Relaxed structures: Pm-3m Ca3SnO(110) on I4/mcm SrS2(112)

3 cells of Ca3SnO(110) on 2 of SrS2(112), with [1-11] along [1-10]; the film is strained by +3.6% and −2.2% in the plane and +0.0% along its normal. The learned potential PET-MAD placed the film on the substrate, for up to three pairs of terminations. DFT then relaxed up to 6 Å on each side of the interface, with the rest of the substrate held and the rest of the film rigid, and the same atoms of each slab alone.

The interface (63 Ca, 21 O, 56 S, 21 Sn and 28 Sr atoms), relaxed in r2SCAN+rVV10:
189
Lattice="0 8.6307 0 -11.5234 0 0 0 0 57.6" pbc="T T F"
S -6.879 6.473 6.976
S -1.118 6.473 6.976
S -7.822 1.102 7.699
S -2.06 1.102 7.699
S -7.817 3.219 7.699
S -2.055 3.219 7.699
Sr -10.738 4.351 7.793
Sr -4.976 4.351 7.793
Sr -10.742 8.599 7.794
Sr -4.98 8.599 7.794
S -8.483 6.478 8.34
S -2.721 6.478 8.34
S -10.265 2.158 9.872
S -4.503 2.158 9.872
Sr -8.138 0.006 10.556
Sr -2.377 0.006 10.556
Sr -8.141 4.313 10.555
Sr -2.379 4.313 10.555
S -11.011 5.419 10.579
S -5.25 5.419 10.579
S -11.007 7.526 10.579
S -5.245 7.526 10.579
S -6.073 2.159 11.285
S -0.312 2.159 11.285
S -7.715 6.473 12.733
S -1.953 6.473 12.733
Sr -11.383 0 13.429
Sr -5.621 0 13.429
S -8.502 1.106 13.429
S -2.74 1.106 13.429
S -8.502 3.209 13.429
S -2.74 3.209 13.429
Sr -11.383 4.315 13.429
Sr -5.621 4.315 13.429
S -9.29 6.473 14.126
S -3.528 6.473 14.126
S -10.947 2.158 15.592
S -5.185 2.158 15.592
Sr -8.854 0 16.289
Sr -3.092 0 16.289
Sr -8.854 4.315 16.289
Sr -3.092 4.315 16.289
S -5.973 5.422 16.289
S -0.211 5.422 16.289
S -5.973 7.524 16.289
S -0.211 7.524 16.289
S -6.76 2.158 16.985
S -0.998 2.158 16.985
S -8.417 6.473 18.451
S -2.656 6.473 18.451
Sr -6.324 0 19.148
Sr -0.562 0 19.148
S -9.205 1.106 19.148
S -3.443 1.106 19.148
S -9.205 3.209 19.148
S -3.443 3.209 19.148
Sr -6.324 4.315 19.148
Sr -0.562 4.315 19.148
S -9.992 6.473 19.845
S -4.231 6.473 19.845
S -5.975 2.102 21.421
S -0.096 2.052 21.566
S -6.78 5.446 21.839
S -0.929 7.409 21.81
Sr -9.291 8.559 21.798
S -6.59 7.535 21.951
Sr -3.867 4.281 22.082
Sr -9.628 4.403 22.133
S -1.003 5.326 22.071
Sr -3.77 8.5 22.251
S -7.548 2.212 22.854
S -1.726 2.232 22.929
Sr -0.175 0.113 24.224
S -9.366 6.876 24.204
S -4.045 6.212 24.345
Sr -6.743 4.647 24.627
S -4.298 0.916 24.99
Sr -7.137 0.047 25.052
S -4.264 3.057 25.094
S -9.81 3.842 25.111
Sr -1.574 4.707 25.103
S -9.747 1.804 25.81
S -1.023 7.317 26.416
Ca -9.775 6.17 26.899
S -6.641 6.3 26.942
Ca -3.95 7.395 26.946
Ca -0.632 1.334 27.545
Ca -5.287 4.234 28.383
Ca -8.969 1.95 28.623
O -3.549 5.966 28.908
Sn -3.405 1.424 29.047
Sn -11.19 4.318 29.023
Sn -7.441 7.684 28.977
O -7.16 3.17 29.111
Ca -1.444 7.136 29.079
O -11.256 0.204 29.17
Ca -2.608 4.347 30.397
Ca -6.227 1.712 30.533
Ca -8.136 4.604 30.497
Ca -4.441 7.277 30.539
Ca -10.164 7.442 30.562
Ca -0.468 1.601 30.737
Ca -3.416 1.547 32.339
Sn -9.12 1.567 32.317
Ca -11.127 4.506 32.264
Sn -5.338 4.492 32.347
O -9.177 5.935 32.336
O -5.343 0.136 32.37
O -1.503 3.004 32.392
Sn -1.508 7.315 32.387
Ca -7.251 7.365 32.361
Ca -6.295 1.584 34.002
Ca -0.534 1.584 34.002
Ca -8.216 4.461 34.002
Ca -2.454 4.461 34.002
Ca -10.136 7.338 34.002
Ca -4.375 7.338 34.002
O -11.097 0.145 35.702
Ca -9.176 1.584 35.702
Sn -3.414 1.584 35.702
O -7.255 3.022 35.702
Sn -11.097 4.461 35.702
Ca -5.335 4.461 35.702
O -3.414 5.899 35.702
Sn -7.255 7.338 35.702
Ca -1.494 7.338 35.702
Ca -6.295 1.584 37.401
Ca -0.534 1.584 37.401
Ca -8.216 4.461 37.401
Ca -2.454 4.461 37.401
Ca -10.136 7.338 37.401
Ca -4.375 7.338 37.401
O -5.335 0.145 39.101
Sn -9.176 1.584 39.101
Ca -3.414 1.584 39.101
O -1.494 3.022 39.101
Ca -11.097 4.461 39.101
Sn -5.335 4.461 39.101
O -9.176 5.899 39.101
Ca -7.255 7.338 39.101
Sn -1.494 7.338 39.101
Ca -6.295 1.584 40.801
Ca -0.534 1.584 40.801
Ca -8.216 4.461 40.801
Ca -2.454 4.461 40.801
Ca -10.136 7.338 40.801
Ca -4.375 7.338 40.801
O -11.097 0.145 42.5
Ca -9.176 1.584 42.5
Sn -3.414 1.584 42.5
O -7.255 3.022 42.5
Sn -11.097 4.461 42.5
Ca -5.335 4.461 42.5
O -3.414 5.899 42.5
Sn -7.255 7.338 42.5
Ca -1.494 7.338 42.5
Ca -6.295 1.584 44.2
Ca -0.534 1.584 44.2
Ca -8.216 4.461 44.2
Ca -2.454 4.461 44.2
Ca -10.136 7.338 44.2
Ca -4.375 7.338 44.2
O -5.337 0.14 45.851
Sn -9.143 1.556 45.866
Ca -3.442 1.61 45.886
O -1.496 3.017 45.851
Sn -5.302 4.433 45.866
Ca -11.124 4.487 45.886
O -9.178 5.894 45.851
Sn -1.461 7.31 45.866
Ca -7.283 7.364 45.886
Ca -0.494 1.526 47.447
Ca -8.177 4.403 47.447
Ca -4.335 7.28 47.447
Ca -6.267 1.508 47.787
Ca -2.426 4.385 47.787
Ca -10.108 7.262 47.787
Sn -3.418 1.508 49.226
Sn -11.1 4.385 49.226
Sn -7.259 7.261 49.226
O -11.206 0.34 49.268
Ca -9.125 1.526 49.306
O -7.365 3.217 49.268
Ca -5.284 4.403 49.306
O -3.524 6.094 49.268
Ca -1.443 7.28 49.306
Ca -0.744 1.858 50.623
Ca -8.426 4.735 50.623
Ca -4.585 7.612 50.623

The strained slab of Pm-3m Ca3SnO(110) alone (63 Ca, 21 O and 21 Sn atoms), relaxed in r2SCAN+rVV10:
105
Lattice="0 8.6307 0 -11.5234 0 0 0 0 38.4" pbc="T T F"
Ca -0.725 1.842 7.692
Ca -8.409 4.721 7.691
Ca -4.567 7.597 7.691
O -11.191 0.334 9.042
Ca -9.105 1.512 9.011
O -7.351 3.212 9.041
Ca -5.266 4.386 9.011
O -3.509 6.088 9.042
Ca -1.425 7.264 9.012
Sn -3.395 1.486 9.088
Sn -11.078 4.364 9.088
Sn -7.236 7.241 9.088
Ca -6.247 1.503 10.53
Ca -2.407 4.381 10.528
Ca -10.089 7.26 10.526
Ca -0.465 1.506 10.852
Ca -8.148 4.382 10.852
Ca -4.307 7.258 10.852
O -5.308 0.121 12.437
Sn -9.113 1.533 12.406
Ca -3.408 1.587 12.422
O -1.467 2.998 12.438
Sn -5.272 4.409 12.406
Ca -11.091 4.465 12.422
O -9.149 5.875 12.438
Ca -7.25 7.34 12.423
Sn -1.431 7.287 12.406
Ca -6.265 1.567 14.101
Ca -0.503 1.567 14.101
Ca -8.185 4.444 14.101
Ca -2.424 4.444 14.101
Ca -10.106 7.321 14.101
Ca -4.344 7.321 14.101
O -11.066 0.129 15.801
Ca -9.146 1.567 15.801
Sn -3.384 1.567 15.801
O -7.225 3.006 15.801
Sn -11.066 4.444 15.801
Ca -5.304 4.444 15.801
O -3.384 5.883 15.801
Sn -7.225 7.321 15.801
Ca -1.463 7.321 15.801
Ca -6.265 1.567 17.5
Ca -0.503 1.567 17.5
Ca -8.185 4.444 17.5
Ca -2.424 4.444 17.5
Ca -10.106 7.321 17.5
Ca -4.344 7.321 17.5
O -5.304 0.129 19.2
Sn -9.146 1.567 19.2
Ca -3.384 1.567 19.2
O -1.463 3.006 19.2
Ca -11.066 4.444 19.2
Sn -5.304 4.444 19.2
O -9.146 5.883 19.2
Ca -7.225 7.321 19.2
Sn -1.463 7.321 19.2
Ca -6.265 1.567 20.9
Ca -0.503 1.567 20.9
Ca -8.185 4.444 20.9
Ca -2.424 4.444 20.9
Ca -10.106 7.321 20.9
Ca -4.344 7.321 20.9
O -11.066 0.129 22.599
Ca -9.146 1.567 22.599
Sn -3.384 1.567 22.599
O -7.225 3.006 22.599
Sn -11.066 4.444 22.599
Ca -5.304 4.444 22.599
O -3.384 5.883 22.599
Sn -7.225 7.321 22.599
Ca -1.463 7.321 22.599
Ca -6.265 1.567 24.299
Ca -0.503 1.567 24.299
Ca -8.185 4.444 24.299
Ca -2.424 4.444 24.299
Ca -10.106 7.321 24.299
Ca -4.344 7.321 24.299
O -5.307 0.123 25.95
Sn -9.113 1.54 25.965
Ca -3.412 1.594 25.985
O -1.465 3 25.95
Sn -5.271 4.417 25.965
Ca -11.094 4.471 25.985
O -9.148 5.877 25.95
Ca -7.253 7.347 25.985
Sn -1.43 7.293 25.965
Ca -0.464 1.51 27.546
Ca -8.146 4.386 27.546
Ca -4.305 7.263 27.546
Ca -6.237 1.492 27.886
Ca -2.396 4.368 27.886
Ca -10.078 7.245 27.886
Sn -3.388 1.491 29.325
Sn -11.07 4.368 29.325
Sn -7.229 7.245 29.325
O -11.176 0.324 29.368
Ca -9.094 1.51 29.405
O -7.335 3.201 29.368
Ca -5.253 4.387 29.405
O -3.494 6.078 29.368
Ca -1.412 7.264 29.405
Ca -0.713 1.841 30.722
Ca -8.395 4.718 30.722
Ca -4.554 7.595 30.722
